Relaxed structures from a DFT study of the ligand transfer F* + Sn(acac)2 → acac* + SnF(acac), which hands acac to a top Al atom (originally bonded to 3 O and 3 F) on fluorinated α-Al2O3(0001), with 15.3 F per nm²

They can include metastable forms and reference structures, such as a clean host or a free molecule. Learned potentials proposed many of the starting structures, and made any amorphous part.

A slab (Al42C10F42H14O46Sn), relaxed in r2SCAN+rVV10 with the first 28 atoms held:
155
Lattice="12.5758 0 0 -6.2879 10.891 0 0 0 27.5" pbc="T T F"
F 10.91 0.639 6
F 1.387 1.123 6
F 3.873 1.349 6
F 6.419 2.195 6
F 9.472 2.679 6
F -0.618 2.905 6
F 1.928 3.751 6
F 4.981 4.235 6
F 7.466 4.461 6
F -2.563 5.307 6
F 0.489 5.791 6
F 2.975 6.017 6
F 5.521 6.863 6
F -4.002 7.347 6
F -1.516 7.573 6
F 1.03 8.419 6
F 4.082 8.903 6
F 6.568 9.129 6
F -3.462 9.975 6
F -0.409 10.459 6
F 2.077 10.684 6
Al 5.391 1.038 6.824
Al 0.899 2.593 6.824
Al 8.984 4.149 6.824
Al 4.492 5.705 6.824
Al 0.001 7.261 6.824
Al -4.491 8.817 6.824
Al 3.594 10.373 6.824
Al 2.695 0.519 7.153
Al 10.78 2.074 7.152
Al 6.289 3.63 7.153
Al 1.798 5.187 7.152
Al -2.694 6.742 7.152
Al 5.39 8.298 7.153
Al 0.899 9.854 7.153
O 4.279 0.077 8.066
O 6.778 0.557 8.067
O 9.605 0.924 8.066
O -0.21 1.632 8.065
O 2.287 2.112 8.067
O 5.113 2.48 8.067
O 7.872 3.188 8.066
O 10.371 3.667 8.064
O 0.623 4.036 8.064
O 3.382 4.744 8.067
O 5.88 5.223 8.066
O 8.706 5.592 8.065
O -1.109 6.3 8.064
O 1.389 6.78 8.066
O 4.215 7.147 8.066
O 6.975 7.856 8.066
O -3.103 8.336 8.066
O -0.276 8.703 8.065
O 2.483 9.411 8.065
O 4.982 9.891 8.065
O -4.768 10.259 8.066
Al 0 -0.001 8.883
Al 8.086 1.556 8.885
Al 3.594 3.112 8.881
Al -0.897 4.667 8.876
Al 7.187 6.224 8.88
Al 2.695 7.78 8.882
Al -1.795 9.336 8.881
Al 5.391 1.037 9.426
Al 0.901 2.593 9.424
Al 8.983 4.148 9.425
Al 4.492 5.706 9.426
Al 0.001 7.261 9.425
Al -4.49 8.818 9.426
Al 3.593 10.373 9.426
O 8.359 0.112 10.24
O 11.191 0.482 10.238
O 1.114 0.962 10.244
O 3.871 1.669 10.244
O 6.695 2.039 10.245
O 9.193 2.516 10.24
O -0.62 3.225 10.235
O 2.206 3.594 10.244
O 4.706 4.074 10.245
O 7.463 4.781 10.243
O -2.285 5.153 10.236
O 0.216 5.629 10.24
O 2.972 6.335 10.244
O 5.799 6.705 10.242
O 8.299 7.185 10.242
O -1.52 7.892 10.24
O 1.307 8.261 10.241
O 3.807 8.74 10.241
O 6.567 9.448 10.242
O -3.183 9.818 10.243
O -0.686 10.295 10.241
Al 2.696 0.519 11.162
Al 10.779 2.075 11.153
Al 6.289 3.631 11.163
Al 1.797 5.187 11.163
Al -2.694 6.743 11.158
Al 5.391 8.298 11.163
Al 0.898 9.853 11.164
Al 0.004 0.002 11.482
Al 8.079 1.554 11.487
Al 3.593 3.112 11.477
Al -0.897 4.668 11.467
Al 7.188 6.225 11.476
Al 2.696 7.781 11.478
Al -1.795 9.334 11.476
F 7.044 0.397 12.303
F 9.603 1.228 12.295
F -0.488 1.474 12.304
F 2.568 1.957 12.316
F 5.107 2.802 12.317
F 7.6 3.028 12.313
F -1.939 3.517 12.284
F 0.613 4.356 12.312
F 3.105 4.578 12.316
F 6.161 5.069 12.316
F 8.704 5.909 12.312
F -1.382 6.136 12.306
F 1.667 6.624 12.313
F 4.211 7.465 12.31
F 6.702 7.691 12.311
F -2.824 8.179 12.31
F -0.283 9.015 12.309
F 2.208 9.249 12.309
F 5.259 9.736 12.304
F -4.768 10.579 12.312
F -2.281 10.802 12.315
H -2.313 4.71 14.485
H 2.467 0.452 14.784
O 10.457 2.247 14.869
H 6.794 3.39 14.969
C -1.153 3.038 15.14
H -0.678 5.153 15.062
Sn 10.21 0.125 15.174
H 5.783 1.982 15.248
C -1.53 4.491 15.21
O -0.093 0.316 15.255
O 8.114 0.998 15.287
C 0.637 1.342 15.4
C 0.168 2.665 15.385
H 0.885 3.458 15.548
C 2.105 1.084 15.597
H 2.691 2.001 15.637
C 6.502 2.651 15.722
C 7.728 1.873 16.112
H -1.948 4.686 16.202
H 2.245 0.522 16.523
H 6.044 3.171 16.561
O 10.227 0.67 17.244
C 8.361 2.163 17.338
C 9.505 1.547 17.84
H 7.893 2.907 17.968
C 9.989 1.903 19.216
H 11.02 2.254 19.15
H 9.373 2.662 19.694
H 10.001 1.003 19.834

A slab (Al42C10F42H14O46Sn), relaxed in r2SCAN+rVV10 with the first 28 atoms held:
155
Lattice="12.5758 0 0 -6.2879 10.891 0 0 0 27.5" pbc="T T F"
F 10.91 0.639 6
F 1.387 1.123 6
F 3.873 1.349 6
F 6.419 2.195 6
F 9.472 2.679 6
F -0.618 2.905 6
F 1.928 3.751 6
F 4.981 4.235 6
F 7.466 4.461 6
F -2.563 5.307 6
F 0.489 5.791 6
F 2.975 6.017 6
F 5.521 6.863 6
F -4.002 7.347 6
F -1.516 7.573 6
F 1.03 8.419 6
F 4.082 8.903 6
F 6.568 9.129 6
F -3.462 9.975 6
F -0.409 10.459 6
F 2.077 10.684 6
Al 5.391 1.038 6.824
Al 0.899 2.593 6.824
Al 8.984 4.149 6.824
Al 4.492 5.705 6.824
Al 0.001 7.261 6.824
Al -4.491 8.817 6.824
Al 3.594 10.373 6.824
Al 2.695 0.519 7.152
Al 10.78 2.075 7.153
Al 6.289 3.63 7.152
Al 1.797 5.186 7.153
Al -2.694 6.742 7.152
Al 5.39 8.299 7.153
Al 0.899 9.854 7.153
O 4.28 0.076 8.065
O 6.779 0.556 8.066
O 9.605 0.924 8.066
O -0.212 1.632 8.066
O 2.287 2.112 8.065
O 5.114 2.48 8.065
O 7.873 3.188 8.066
O 10.371 3.668 8.066
O 0.621 4.036 8.065
O 3.382 4.744 8.065
O 5.88 5.224 8.066
O 8.706 5.591 8.066
O -1.11 6.3 8.066
O 1.388 6.78 8.066
O 4.216 7.148 8.066
O 6.975 7.855 8.066
O -3.103 8.334 8.065
O -0.276 8.703 8.066
O 2.483 9.411 8.066
O 4.981 9.892 8.066
O -4.768 10.259 8.066
Al 0.001 0.001 8.884
Al 8.086 1.556 8.881
Al 3.594 3.112 8.88
Al -0.897 4.668 8.882
Al 7.187 6.224 8.88
Al 2.696 7.779 8.881
Al -1.796 9.335 8.879
Al 5.391 1.037 9.424
Al 0.898 2.594 9.425
Al 8.984 4.149 9.426
Al 4.492 5.705 9.425
Al 0.001 7.261 9.426
Al -4.491 8.817 9.425
Al 3.595 10.373 9.426
O 8.362 0.113 10.243
O 11.188 0.482 10.244
O 1.111 0.96 10.238
O 3.871 1.668 10.238
O 6.697 2.037 10.242
O 9.196 2.517 10.243
O -0.621 3.226 10.242
O 2.205 3.596 10.238
O 4.706 4.072 10.24
O 7.463 4.779 10.243
O -2.286 5.151 10.243
O 0.214 5.63 10.243
O 2.972 6.338 10.24
O 5.799 6.705 10.243
O 8.299 7.185 10.243
O -1.519 7.892 10.243
O 1.307 8.263 10.243
O 3.807 8.741 10.244
O 6.563 9.446 10.241
O -3.181 9.817 10.237
O -0.682 10.296 10.242
Al 2.695 0.519 11.155
Al 10.781 2.075 11.164
Al 6.286 3.628 11.159
Al 1.799 5.188 11.163
Al -2.694 6.742 11.163
Al 5.391 8.299 11.163
Al 0.899 9.854 11.163
Al 0.003 0 11.483
Al 8.087 1.556 11.476
Al 3.588 3.111 11.475
Al -0.898 4.669 11.479
Al 7.187 6.223 11.475
Al 2.695 7.779 11.476
Al -1.795 9.337 11.472
F 7.057 0.402 12.314
F 9.6 1.244 12.312
F -0.481 1.472 12.307
F 2.55 1.956 12.293
F 5.105 2.795 12.308
F 7.595 3.022 12.314
F -1.93 3.514 12.308
F 0.62 4.353 12.31
F 3.118 4.589 12.297
F 6.158 5.067 12.313
F 8.7 5.912 12.313
F -1.384 6.139 12.313
F 1.666 6.626 12.31
F 4.21 7.464 12.312
F 6.701 7.689 12.314
F -2.825 8.183 12.311
F -0.283 9.025 12.314
F 2.209 9.247 12.313
F 5.262 9.734 12.313
F -4.762 10.558 12.289
F -2.28 10.806 12.308
H 4.646 4.524 14.507
H -3.953 9.48 14.456
O 1.339 0.889 14.989
O 2.365 3.521 15.025
C 2.552 0.581 15.18
C 3.467 2.89 15.203
H 5.61 3.211 15.235
H -2.365 9.785 15.212
C 3.602 1.508 15.321
C 4.678 3.771 15.294
C -3.431 10.003 15.258
H 4.602 1.119 15.456
Sn 0.367 2.879 15.473
H 4.638 4.304 16.249
H -3.831 9.62 16.2
O 0.534 4.862 16.559
H 2.254 6.943 16.684
O 1.077 2.215 17.389
C 1.413 5.147 17.422
C 1.733 6.606 17.584
H 0.805 7.175 17.646
C 1.85 2.831 18.203
C 2.087 4.205 18.221
H 2.356 6.811 18.452
H 3.158 1.227 18.662
H 2.794 4.577 18.949
C 2.534 1.944 19.201
H 1.781 1.368 19.742
H 3.148 2.5 19.905
